Relaxed point defects in NaAuSnIn3 (Cmcm)

Each is one defect in a periodic cell, named by the atoms that it adds and removes. Nearby atoms may have rearranged, and its site needn't be the most stable one. Unless it was free, the lattice is the bulk crystal's, which may come from another functional.

One interstitial H atom (Au6HIn18Na6Sn6), relaxed in r2SCAN with the lattice free:
37
Lattice="-0.0313 -0.0118 7.8494 6.7996 -8.3043 -0.0148 0.0885 16.6798 -0.0261" pbc="T T T"
Sn 2.169 8.365 0.033
In 6.802 -5.286 0.333
In 4.614 3.111 0.314
In 2.33 11.404 0.333
In 2.464 0.986 1.653
Au 4.52 -4.566 1.94
Na 6.78 -2.166 1.919
Au 6.854 3.819 1.931
Na 4.561 6.161 1.938
In 4.627 9.3 1.868
Na 2.233 -2.169 1.992
In 6.764 1.001 1.956
Au 2.277 3.725 1.955
H 1.143 -0.117 2.592
In 6.8 -5.286 3.531
In 4.572 3.073 3.538
In 2.323 11.406 3.513
Sn 2.372 8.365 3.801
Sn 4.524 0.043 3.874
Sn 6.796 8.385 4.065
In 4.528 -3.008 4.267
In 2.262 5.324 4.252
In 6.811 5.358 4.275
In 0.057 7.419 5.739
Na 2.286 2.246 5.84
Na 4.558 10.612 5.835
Au 2.321 12.96 5.849
Au 6.8 -3.699 5.866
In 2.248 -0.914 5.87
Au 4.539 4.658 5.857
In 4.369 7.444 5.928
Na 0.054 10.569 5.85
In 4.503 -2.997 7.464
In 2.247 5.314 7.488
In 0.043 13.671 7.461
Sn 4.57 0.038 7.648
Sn 6.698 8.393 7.631
